Relaxed structures from a DFT study of interstitial Li at the intrinsic stacking fault on (111) in ZnSe (F-43m)

They can include metastable forms and reference structures, such as a clean host or a free molecule. Learned potentials proposed many of the starting structures, and made any amorphous part.

A guest at one site (LiSe96Zn96, charge +1), relaxed in r2SCAN:
193
Lattice="12.0207 -6.9402 0 0 13.8803 0 0 0 26.1967" pbc="T T T"
Se 6.012 -3.471 2.439
Se 10.017 -3.471 2.442
Se -0.001 0 2.442
Se 4.007 -0.001 2.443
Se 8.015 -0.002 2.439
Se 2.002 3.469 2.442
Se 6.008 3.469 2.439
Se 10.017 3.472 2.439
Se -0.001 6.941 2.443
Se 4.005 6.938 2.439
Se 8.012 6.939 2.443
Se 2.002 10.412 2.439
Zn 8.013 2.313 3.244
Zn 4.006 9.253 3.244
Zn 8.014 -4.627 3.254
Zn 2.003 -1.156 3.254
Zn 6.012 -1.158 3.252
Zn 10.017 -1.158 3.254
Zn -0.001 2.313 3.254
Zn 4.005 2.313 3.254
Zn 2.002 5.783 3.254
Zn 6.008 5.782 3.252
Zn 10.017 5.784 3.254
Zn -0.001 9.256 3.252
Se 8.014 -4.628 5.713
Se 2.003 -1.156 5.713
Se 6.014 -1.16 5.711
Se 10.018 -1.157 5.713
Se -0.001 2.313 5.715
Se 4.006 2.312 5.713
Se 8.013 2.313 5.701
Se 2.002 5.783 5.713
Se 6.005 5.78 5.711
Se 10.016 5.784 5.713
Se -0.001 9.259 5.711
Se 4.006 9.253 5.7
Zn 10.017 -5.784 6.521
Zn 8.017 -2.316 6.523
Zn 2.003 1.157 6.52
Zn 6.013 1.156 6.51
Zn 10.015 1.16 6.51
Zn -0.001 4.626 6.52
Zn 4.003 4.624 6.523
Zn 8.011 4.624 6.51
Zn 2.004 8.1 6.51
Zn 6.006 8.096 6.51
Zn -0.001 11.571 6.523
Zn 4.009 11.564 6.51
Se 8.02 -2.317 8.989
Se 2.005 1.156 8.988
Se 6.018 1.157 8.971
Se 10.012 1.164 8.971
Se -0.001 4.628 8.989
Se 3.999 4.622 8.989
Se 8.009 4.619 8.971
Se 2.008 8.104 8.97
Se 6.001 8.097 8.971
Se 10.015 8.096 8.989
Se -0.001 11.574 8.989
Se 4.011 11.559 8.97
Zn 10.021 -3.473 9.798
Zn 0 0.005 9.797
Zn 4.019 -0.008 9.758
Zn 8.018 -0.001 9.791
Zn 1.998 3.467 9.799
Zn 6.007 3.466 9.791
Zn 10.015 3.474 9.791
Zn 4.002 6.939 9.791
Zn 8 6.933 9.758
Zn 0 6.955 9.758
Zn 2.005 10.414 9.791
Zn 6.013 10.406 9.791
Se 4.07 -0.038 12.232
Se 7.949 6.903 12.233
Se -0.001 7.014 12.232
Se 10.039 -3.484 12.291
Se 0 0.025 12.29
Se 8.028 -0.008 12.259
Se 1.98 3.457 12.291
Se 5.995 3.46 12.259
Se 10.016 3.487 12.259
Se 3.991 6.932 12.259
Se 2.004 10.427 12.259
Se 6.024 10.4 12.259
Zn 2.12 1.089 13.03
Zn -0.001 4.762 13.03
Zn 9.9 8.028 13.03
Zn 8.014 -2.315 13.097
Zn 6.04 1.158 13.091
Zn 9.999 1.182 13.091
Zn 4.005 4.626 13.097
Zn 7.999 4.599 13.091
Zn 2.019 8.122 13.091
Zn 5.98 8.098 13.091
Zn 4.02 11.54 13.091
Zn 0 11.568 13.098
Li -0.001 2.314 14.301
Se 10.019 -5.782 15.536
Se 2 1.158 15.536
Se 6.01 1.163 15.546
Se 10.01 1.154 15.546
Se -0.001 4.624 15.536
Se 8.018 4.622 15.546
Se 2.009 8.094 15.546
Se 6.008 8.103 15.546
Se 4.001 11.562 15.546
Se 8 -2.306 15.552
Se 4.019 4.634 15.552
Se -0.001 11.551 15.552
Zn 9.974 -3.446 16.41
Zn 4.048 -0.025 16.39
Zn 8.008 0.005 16.388
Zn 2.044 3.495 16.41
Zn 6.017 3.471 16.388
Zn 10.014 3.463 16.388
Zn 4.011 6.945 16.388
Zn 7.971 6.916 16.39
Zn -0.001 6.989 16.39
Zn 2.005 10.404 16.388
Zn 6.003 10.411 16.388
Zn 0 13.832 16.41
Se 6.006 -3.468 18.829
Se 10.016 -3.47 18.835
Se 4 0.003 18.824
Se 8.009 0.002 18.829
Se 2.003 3.47 18.835
Se 6.013 3.472 18.829
Se 10.016 3.466 18.829
Se -0.001 6.933 18.824
Se 4.009 6.942 18.829
Se 8.019 6.943 18.824
Se 2.002 10.406 18.829
Se -0.001 13.879 18.835
Zn 6.007 -1.156 19.654
Zn 10.01 -1.151 19.656
Zn -0.001 2.313 19.659
Zn 4.014 2.315 19.656
Zn 8.013 2.313 19.658
Zn 2.008 5.789 19.656
Zn 6.012 5.785 19.654
Zn 10.014 5.775 19.656
Zn -0.001 9.251 19.654
Zn 4.006 9.253 19.658
Zn 8.005 9.255 19.656
Zn 2.005 12.715 19.656
Se 8.013 -4.627 22.098
Se 2.003 -1.157 22.098
Se 6.008 -1.156 22.097
Se 10.016 -1.157 22.098
Se -0.001 2.313 22.1
Se 4.006 2.313 22.098
Se 8.013 2.313 22.101
Se 2.002 5.783 22.098
Se 6.011 5.784 22.097
Se 10.016 5.783 22.098
Se -0.001 9.251 22.097
Se 4.006 9.253 22.101
Zn 4.006 -2.314 22.921
Zn 8.012 -2.313 22.918
Zn 2.004 1.156 22.921
Zn 6.01 1.156 22.921
Zn 10.016 1.157 22.921
Zn -0.001 4.628 22.921
Zn 4.007 4.627 22.918
Zn 8.013 4.626 22.921
Zn 2.003 8.097 22.921
Zn 6.009 8.096 22.921
Zn 10.015 8.096 22.921
Zn -0.001 11.565 22.918
Se 10.016 -5.784 25.369
Se 4.006 -2.313 25.369
Se 8.014 -2.314 25.366
Se 2.003 1.156 25.369
Se 6.009 1.156 25.369
Se 10.017 1.157 25.369
Se -0.001 4.627 25.369
Se 4.005 4.626 25.366
Se 8.013 4.627 25.369
Se 2.002 8.097 25.369
Se 6.01 8.096 25.369
Se -0.001 11.567 25.366
Zn 6.011 -3.47 26.183
Zn 10.016 -3.47 26.185
Zn -0.001 0 26.185
Zn 4.006 0 26.187
Zn 8.013 -0.001 26.183
Zn 2.003 3.47 26.185
Zn 6.009 3.47 26.183
Zn 10.017 3.471 26.183
Zn -0.001 6.94 26.187
Zn 4.006 6.939 26.183
Zn 8.013 6.94 26.187
Zn 2.002 10.411 26.183

A guest at one site (LiSe96Zn96, charge +1), relaxed in r2SCAN:
193
Lattice="12.0207 -6.9402 0 0 13.8803 0 0 0 26.1967" pbc="T T T"
Zn 10.009 -3.47 0.003
Zn 4.006 -0.071 0.043
Zn 8.078 -0.037 0.021
Zn 12.016 0.007 0.002
Zn 1.941 3.506 0.042
Zn 6.072 3.506 0.043
Zn 10.025 3.47 0.002
Zn 8.018 6.947 0.003
Zn 11.955 6.903 0.021
Zn 4.006 7.016 0.021
Zn 1.999 10.403 0.003
Zn 6.014 10.403 0.003
Se 10.013 -3.468 2.445
Se 12.017 0.002 2.445
Se 10.02 3.472 2.445
Se 8.017 6.942 2.445
Se 2.003 10.406 2.445
Se 6.01 10.406 2.445
Se 0.003 0.002 2.452
Se 4.006 -0.004 2.464
Se 8.01 0.002 2.452
Se 2 3.472 2.464
Se 6.013 3.472 2.464
Se 4.006 6.937 2.452
Zn 8.013 -4.627 3.275
Zn 12.008 -4.624 3.279
Zn 6.014 -1.169 3.279
Zn 10.018 -1.157 3.276
Zn 4.006 2.313 3.28
Zn 8.026 2.316 3.279
Zn 1.995 5.793 3.279
Zn 6.018 5.793 3.279
Zn 10.016 5.783 3.276
Zn 0 9.254 3.275
Zn 4.006 9.255 3.276
Zn 1.999 12.712 3.279
Se 8.013 -4.627 5.718
Se 12.019 -4.627 5.72
Se 6.011 -1.158 5.72
Se 10.016 -1.156 5.718
Se 4.006 2.314 5.72
Se 8.015 2.313 5.72
Se 2.002 5.785 5.72
Se 6.01 5.785 5.72
Se 10.017 5.784 5.718
Se -0.001 9.254 5.718
Se 4.006 9.253 5.718
Se 2.002 12.723 5.72
Zn 10.015 -5.784 6.541
Zn 8.015 -2.315 6.541
Zn 12.019 -2.313 6.54
Zn 2.002 1.156 6.54
Zn 6.011 1.156 6.54
Zn 10.018 1.156 6.541
Zn 4.006 4.628 6.54
Zn 8.014 4.628 6.54
Zn 12.019 4.626 6.541
Zn 2.002 8.099 6.541
Zn 6.01 8.099 6.541
Zn 4.006 11.566 6.54
Se 10.017 -5.783 8.987
Se 4.006 -2.313 8.986
Se 8.013 -2.313 8.987
Se 2.003 1.157 8.986
Se 6.01 1.157 8.986
Se 10.017 1.157 8.987
Se 0 4.627 8.986
Se 4.006 4.627 8.986
Se 8.013 4.627 8.986
Se 2.003 8.097 8.987
Se 6.01 8.097 8.987
Se -0.001 11.567 8.987
Zn 6.01 -3.47 9.808
Zn 10.017 -3.47 9.808
Zn 0 0 9.808
Zn 4.006 0 9.808
Zn 8.013 0 9.808
Zn 2.003 3.47 9.808
Zn 6.01 3.47 9.808
Zn 10.017 3.47 9.808
Zn 0 6.94 9.808
Zn 4.006 6.94 9.808
Zn 8.013 6.94 9.808
Zn 2.003 10.41 9.808
Se 6.01 -3.47 12.265
Se 10.017 -3.47 12.265
Se 0 0 12.265
Se 4.006 0 12.265
Se 8.013 0 12.265
Se 2.003 3.47 12.265
Se 6.01 3.47 12.265
Se 10.017 3.47 12.265
Se -0.001 6.94 12.265
Se 4.006 6.94 12.265
Se 8.013 6.94 12.265
Se 2.003 10.41 12.265
Zn 10.017 -5.783 13.083
Zn 4.006 -2.313 13.083
Zn 8.013 -2.313 13.083
Zn 2.003 1.157 13.084
Zn 6.01 1.157 13.084
Zn 10.016 1.157 13.083
Zn -0.001 4.627 13.083
Zn 4.006 4.627 13.084
Zn 8.013 4.627 13.083
Zn 2.003 8.097 13.083
Zn 6.01 8.097 13.083
Zn -0.001 11.567 13.083
Se 10.017 -5.783 15.544
Se 4.006 -2.314 15.545
Se 8.013 -2.313 15.544
Se 12.019 -2.313 15.545
Se 2.003 1.157 15.546
Se 6.01 1.157 15.546
Se 10.017 1.157 15.544
Se 4.006 4.627 15.546
Se 8.014 4.628 15.545
Se 2.003 8.097 15.544
Se 6.01 8.097 15.544
Se 0 11.567 15.544
Zn 4.006 -0.002 16.349
Zn 2.001 3.471 16.35
Zn 6.012 3.471 16.349
Zn 6.01 -3.471 16.353
Zn 10.015 -3.47 16.353
Zn 8.015 -0.001 16.352
Zn 10.018 3.47 16.353
Zn -0.001 6.941 16.353
Zn 4.006 6.942 16.352
Zn 8.014 6.941 16.353
Zn 12.019 6.94 16.352
Zn 2.002 10.41 16.353
Se 10.014 -3.469 18.813
Se 4.006 -0.009 18.816
Se 8.016 -0.001 18.813
Se 12.018 0.002 18.813
Se 1.995 3.475 18.816
Se 6.018 3.475 18.816
Se 10.019 3.471 18.813
Se 4.006 6.943 18.813
Se 8.015 6.942 18.813
Se 12.018 6.939 18.813
Se 2.003 10.408 18.813
Se 6.01 10.408 18.813
Zn 4.006 2.314 19.544
Zn 8.013 -4.627 19.623
Zn 12.011 -4.631 19.615
Zn 6.018 -1.162 19.615
Zn 10.019 -1.158 19.623
Zn 8.023 2.309 19.615
Zn 2.002 5.794 19.615
Zn 6.011 5.794 19.615
Zn 10.014 5.782 19.623
Zn -0.001 9.254 19.623
Zn 4.006 9.256 19.623
Zn 1.995 12.718 19.615
Se 8.013 -4.627 22.085
Se 12.003 -4.62 22.08
Se 6.013 -1.175 22.08
Se 10.017 -1.157 22.085
Se 4.006 2.313 22.073
Se 8.031 2.32 22.08
Se 1.988 5.795 22.08
Se 6.025 5.795 22.08
Se 10.016 5.783 22.085
Se 0 9.254 22.085
Se 4.006 9.254 22.085
Se 2 12.705 22.08
Zn 8.024 -2.319 22.902
Zn 12.015 -2.31 22.904
Zn 1.941 1.121 22.857
Zn 6.072 1.121 22.857
Zn 10.028 1.151 22.902
Zn 8.019 4.63 22.904
Zn 12.009 4.621 22.902
Zn 4.006 4.698 22.857
Zn 2.003 8.11 22.902
Zn 6.01 8.109 22.902
Zn 10.006 8.091 22.902
Zn 4.006 11.561 22.904
Li 4.006 2.314 24.544
Se 10.015 -5.776 25.359
Se 8.008 -2.319 25.359
Se 12.002 -2.303 25.36
Se 1.989 1.149 25.37
Se 6.024 1.149 25.37
Se 10.019 1.164 25.359
Se 4.006 4.643 25.37
Se 8.032 4.638 25.36
Se 1.996 8.095 25.359
Se 6.017 8.095 25.359
Se 4.006 11.546 25.36
Se 0.005 11.562 25.359

A guest at one site (LiSe96Zn96, charge +1), relaxed in r2SCAN:
193
Lattice="12.0207 -6.9402 0 0 13.8803 0 0 0 26.1967" pbc="T T T"
Zn 6.01 -3.47 0.002
Zn 8.02 -0.003 0.002
Zn 10.017 3.471 0.002
Zn 8.007 6.937 0.002
Zn 2.003 10.419 0.002
Zn 2.003 3.471 0.171
Se 6.01 -3.47 2.444
Se 10.018 -3.466 2.437
Se 0.004 0 2.437
Se 4.003 0 2.437
Se 8.012 0.001 2.444
Se 12.018 -0.003 2.437
Se 6.008 3.474 2.437
Se 10.017 3.471 2.444
Se 4.009 6.937 2.437
Se 8.015 6.941 2.444
Se 2.003 10.409 2.445
Se 2.003 3.47 2.542
Zn 8.013 -4.625 3.267
Zn 11.988 -4.645 3.293
Zn 6.009 -1.157 3.267
Zn 10.013 -1.154 3.271
Zn 4.038 2.295 3.293
Zn 8.014 2.315 3.267
Zn 12.019 2.314 3.267
Zn 2.003 5.821 3.293
Zn 6.013 5.786 3.271
Zn 10.017 5.783 3.267
Zn 4.008 9.254 3.267
Zn 2.003 12.72 3.271
Se 8.014 -4.626 5.713
Se 12.015 -4.629 5.731
Se 2.003 -1.157 5.715
Se 6.009 -1.156 5.713
Se 10.016 -1.156 5.715
Se 4.012 2.311 5.731
Se 8.013 2.314 5.713
Se 2.003 5.79 5.731
Se 6.011 5.784 5.715
Se 10.018 5.784 5.713
Se -0.001 9.253 5.713
Se 4.007 9.253 5.713
Zn 4.008 -2.314 6.535
Zn 8.012 -2.313 6.535
Zn 12.017 -2.311 6.54
Zn 2.003 1.153 6.54
Zn 6.017 1.153 6.544
Zn 10.016 1.159 6.535
Zn 4.01 4.629 6.54
Zn 8.015 4.627 6.535
Zn 12.019 4.626 6.535
Zn 2.003 8.106 6.544
Zn 6.011 8.099 6.535
Zn 10.01 8.093 6.544
Se 4.007 -2.313 8.984
Se 8.013 -2.313 8.984
Se 2.003 1.156 8.988
Se 6.013 1.156 8.99
Se 10.017 1.158 8.984
Se -0.001 4.628 8.988
Se 4.007 4.628 8.988
Se 8.014 4.627 8.984
Se 2.003 8.1 8.99
Se 6.01 8.098 8.984
Se 10.014 8.096 8.99
Se -0.001 11.567 8.984
Zn 6.01 -3.47 9.806
Zn 10.015 -3.469 9.806
Zn 4.007 -0.001 9.806
Zn 8.016 -0.001 9.809
Zn 12.019 0.002 9.806
Zn 2.003 3.47 9.807
Zn 6.012 3.471 9.806
Zn 10.017 3.471 9.806
Zn 4.008 6.942 9.806
Zn 8.011 6.939 9.809
Zn 2.003 10.414 9.809
Zn -0.001 13.879 9.806
Se 6.01 -3.47 12.266
Se 10.017 -3.469 12.264
Se 0 0 12.264
Se 4.006 0 12.264
Se 8.015 0 12.267
Se 2.003 3.47 12.266
Se 6.01 3.471 12.264
Se 10.017 3.47 12.266
Se -0.001 6.941 12.264
Se 4.007 6.941 12.265
Se 8.012 6.94 12.267
Se 2.003 10.412 12.267
Zn 10.017 -5.783 13.079
Zn 4.007 -2.313 13.085
Zn 8.013 -2.314 13.085
Zn 2.003 1.156 13.082
Zn 6.009 1.157 13.079
Zn 10.018 1.158 13.085
Zn -0.001 4.627 13.082
Zn 4.007 4.627 13.082
Zn 8.013 4.626 13.085
Zn 12.019 4.628 13.085
Zn 2.003 8.096 13.079
Zn 6.009 8.098 13.085
Se 10.019 -5.782 15.542
Se 4.007 -2.311 15.549
Se 8.015 -2.315 15.549
Se 2.003 1.156 15.546
Se 6.008 1.158 15.542
Se 10.019 1.157 15.549
Se -0.001 4.628 15.546
Se 4.007 4.628 15.546
Se 8.012 4.626 15.549
Se 2.003 8.095 15.542
Se 6.008 8.097 15.549
Se -0.001 11.569 15.549
Zn 8.011 0.002 16.347
Zn 2.003 3.471 16.344
Zn 8.016 6.942 16.347
Zn 2.003 10.408 16.347
Zn 12.019 -6.937 16.355
Zn 6.01 -3.47 16.357
Zn 10.019 -3.472 16.355
Zn 4.008 0.003 16.355
Zn 6.008 3.468 16.355
Zn 10.017 3.471 16.356
Zn 0.002 6.94 16.356
Zn 4.004 6.94 16.356
Se 6.01 -3.47 18.819
Se 10.021 -3.473 18.821
Se -0.001 0.005 18.821
Se 4.007 0.005 18.821
Se 8.002 0.007 18.807
Se 2.003 3.471 18.812
Se 6.006 3.468 18.821
Se 10.017 3.471 18.819
Se 0.004 6.939 18.821
Se 4.002 6.939 18.821
Se 8.024 6.947 18.807
Se 2.003 10.398 18.807
Zn 8.012 -4.624 19.626
Zn 6.009 -1.159 19.626
Zn 10.007 -1.15 19.585
Zn 0.007 2.318 19.621
Zn 3.999 2.318 19.621
Zn 8.015 2.316 19.626
Zn 12.018 2.314 19.626
Zn 2.003 5.775 19.622
Zn 6.02 5.79 19.586
Zn 10.018 5.782 19.626
Zn 4.009 9.254 19.626
Zn 2.003 12.713 19.586
Se 8.03 -4.615 22.088
Se 5.992 -1.148 22.088
Se 9.937 -1.11 22.055
Se 0.025 2.329 22.11
Se 3.981 2.329 22.11
Se 7.997 2.325 22.088
Se 12.019 2.294 22.088
Se 2.003 5.754 22.11
Se 6.089 5.83 22.055
Se 10.035 5.793 22.088
Se 4.008 9.234 22.088
Se 2.003 12.632 22.055
Zn 10.017 -5.783 22.924
Zn 7.976 -2.315 22.922
Zn 11.874 -2.228 22.852
Zn 2.003 0.988 22.852
Zn 6.01 1.157 22.924
Zn 10 1.19 22.922
Zn 8.051 4.625 22.922
Zn 12 4.596 22.922
Zn 4.153 4.712 22.852
Zn 2.003 8.097 22.924
Zn 6.027 8.131 22.922
Zn 4.027 11.536 22.922
Li 2.003 3.47 23.733
Se 2.003 1.183 25.346
Se 0.022 4.614 25.346
Se 3.984 4.614 25.346
Se 4.006 -2.309 25.368
Se 8.017 -2.314 25.368
Se 6.015 1.154 25.368
Se 10.019 1.154 25.368
Se 8.01 4.626 25.368
Se 2.003 8.103 25.368
Se 6.007 8.095 25.368
Se 10.012 8.094 25.368
Se 0 11.571 25.368
Zn 10.011 -3.481 26.19
Zn 4.02 0.001 26.19
Zn 6.016 3.459 26.19
Zn 12.007 6.942 26.19
Zn 0.007 6.952 26.19
Zn 3.999 6.951 26.19

A guest at one site (LiSe96Zn96, charge +1), relaxed in r2SCAN:
193
Lattice="12.0207 -6.9402 0 0 13.8803 0 0 0 26.1967" pbc="T T T"
Zn 6.01 -3.46 0.003
Zn 10.017 -3.468 0.003
Zn 0.006 6.939 0.003
Zn 12.014 6.939 0.003
Zn 2.003 10.413 0.003
Zn 6.01 3.473 0.173
Se 6.01 -3.469 2.446
Se 10.017 -3.467 2.445
Se 0.001 0.003 2.446
Se 4.01 0.002 2.439
Se 8.009 0.002 2.439
Se 12.019 0.003 2.446
Se 2.005 3.476 2.439
Se 10.015 3.476 2.439
Se 4.004 6.94 2.438
Se 8.016 6.94 2.438
Se 2.003 10.413 2.445
Se 6.01 3.473 2.543
Zn 8.014 -4.624 3.268
Zn 2.004 -1.155 3.268
Zn 6.01 -1.158 3.273
Zn 10.016 -1.155 3.268
Zn -0.001 2.317 3.268
Zn 3.975 2.298 3.294
Zn 8.045 2.298 3.294
Zn 2 5.788 3.273
Zn 6.01 5.823 3.294
Zn 10.02 5.788 3.273
Zn 0 9.257 3.268
Zn 4.005 9.256 3.268
Se 8.013 -4.625 5.714
Se 2.004 -1.154 5.714
Se 6.01 -1.155 5.716
Se 10.016 -1.154 5.714
Se 0 2.317 5.714
Se 4.001 2.313 5.732
Se 8.018 2.313 5.732
Se 2.002 5.787 5.716
Se 6.01 5.792 5.732
Se 10.018 5.787 5.716
Se -0.001 9.257 5.714
Se 4.006 9.255 5.714
Zn 10.017 -5.779 6.536
Zn 4.005 -2.312 6.536
Zn 8.014 -2.312 6.536
Zn 12.019 -2.311 6.536
Zn 1.996 1.155 6.545
Zn 6.01 1.155 6.541
Zn 10.024 1.155 6.545
Zn 4.003 4.632 6.541
Zn 8.017 4.632 6.541
Zn 2.003 8.101 6.536
Zn 6.01 8.108 6.545
Zn 0.001 11.569 6.536
Se 10.017 -5.78 8.985
Se 4.006 -2.311 8.985
Se 8.014 -2.311 8.985
Se 2 1.158 8.991
Se 6.01 1.159 8.989
Se 10.019 1.158 8.991
Se -0.001 4.629 8.985
Se 4.006 4.63 8.989
Se 8.014 4.63 8.989
Se 2.003 8.1 8.985
Se 6.01 8.102 8.991
Se 0 11.57 8.985
Zn 12.018 -6.939 9.81
Zn 6.01 -3.464 9.81
Zn 10.017 -3.467 9.807
Zn 4.006 0.001 9.807
Zn 8.014 0.001 9.807
Zn 2.002 3.473 9.807
Zn 6.01 3.473 9.808
Zn 10.018 3.473 9.807
Zn 0.002 6.941 9.81
Zn 4.006 6.944 9.807
Zn 8.014 6.944 9.807
Zn 2.003 10.413 9.807
Se 12.019 -6.938 12.269
Se 6.01 -3.466 12.269
Se 10.017 -3.468 12.267
Se 4.007 0.002 12.266
Se 8.013 0.002 12.266
Se 2.003 3.473 12.266
Se 6.01 3.473 12.267
Se 10.017 3.473 12.266
Se 0.001 6.942 12.269
Se 4.006 6.943 12.266
Se 8.014 6.943 12.266
Se 2.003 10.413 12.267
Zn 10.016 -5.78 13.086
Zn 4.005 -2.31 13.086
Zn 8.014 -2.31 13.086
Zn 2.003 1.16 13.08
Zn 6.01 1.159 13.083
Zn 10.016 1.16 13.081
Zn -0.001 4.628 13.086
Zn 4.006 4.63 13.083
Zn 8.014 4.63 13.083
Zn 2.004 8.1 13.086
Zn 6.01 8.099 13.08
Zn -0.001 11.568 13.086
Se 2.005 1.16 15.543
Se 6.01 1.158 15.547
Se 10.015 1.16 15.544
Se 4.006 4.63 15.547
Se 8.014 4.63 15.547
Se 2.005 8.099 15.55
Se 6.01 8.097 15.543
Se 10.015 -5.781 15.55
Se 4.006 -2.309 15.55
Se 8.014 -2.309 15.55
Se 0.001 4.628 15.55
Se 12.019 4.628 15.55
Zn 6.01 -3.471 16.348
Zn 0.002 0.004 16.348
Zn 12.018 0.004 16.348
Zn 6.01 3.473 16.345
Zn 10.017 -3.468 16.358
Zn 4.005 0.005 16.357
Zn 8.014 0.005 16.357
Zn 2.005 3.47 16.357
Zn 10.015 3.47 16.357
Zn 4.009 6.942 16.357
Zn 8.011 6.942 16.357
Zn 2.003 10.413 16.358
Se 10.017 -3.468 18.82
Se 0.011 0.009 18.809
Se 4.006 0.008 18.822
Se 8.014 0.008 18.822
Se 12.009 0.009 18.809
Se 2.007 3.47 18.822
Se 6.01 3.473 18.813
Se 10.013 3.47 18.822
Se 4.011 6.941 18.822
Se 8.009 6.941 18.822
Se 2.003 10.413 18.82
Se 6.01 10.4 18.809
Zn 8.016 -4.624 19.627
Zn 12.019 -4.622 19.627
Zn 2.004 -1.157 19.627
Zn 6.01 -1.165 19.587
Zn 10.016 -1.157 19.627
Zn 4.014 2.32 19.623
Zn 8.006 2.32 19.623
Zn 1.993 5.792 19.587
Zn 6.01 5.777 19.623
Zn 10.027 5.792 19.587
Zn 0.001 9.258 19.627
Zn 4.004 9.256 19.627
Se 6.01 -1.246 22.056
Se 2.021 -1.145 22.089
Se 9.999 -1.145 22.089
Se 0.016 2.327 22.089
Se 4.032 2.331 22.111
Se 7.988 2.331 22.111
Se 12.004 2.327 22.089
Se 1.923 5.832 22.056
Se 6.01 5.756 22.111
Se 10.096 5.832 22.056
Se 4.005 9.236 22.089
Se 8.015 9.236 22.089
Zn 10.034 -5.747 22.923
Zn 8.034 -2.342 22.923
Zn 11.983 -2.313 22.923
Zn 6.01 0.99 22.854
Zn 2.003 1.159 22.925
Zn 10.017 1.159 22.925
Zn 3.86 4.714 22.854
Zn 8.16 4.714 22.854
Zn 1.986 8.133 22.923
Zn 6.01 8.099 22.925
Zn 3.986 11.538 22.923
Zn 0.037 11.567 22.923
Li 6.01 3.473 23.735
Se 6.01 1.185 25.348
Se 4.029 4.616 25.348
Se 7.991 4.616 25.347
Se 4.007 -2.307 25.369
Se 8.012 -2.307 25.369
Se 1.998 1.156 25.369
Se 10.022 1.156 25.369
Se 0.003 4.628 25.369
Se 12.017 4.628 25.369
Se 2.006 8.097 25.369
Se 6.01 8.105 25.369
Se 10.014 8.097 25.369
Zn 3.993 0.003 26.191
Zn 8.026 0.003 26.191
Zn 1.997 3.461 26.191
Zn 10.022 3.461 26.191
Zn 4.014 6.954 26.191
Zn 8.006 6.953 26.191
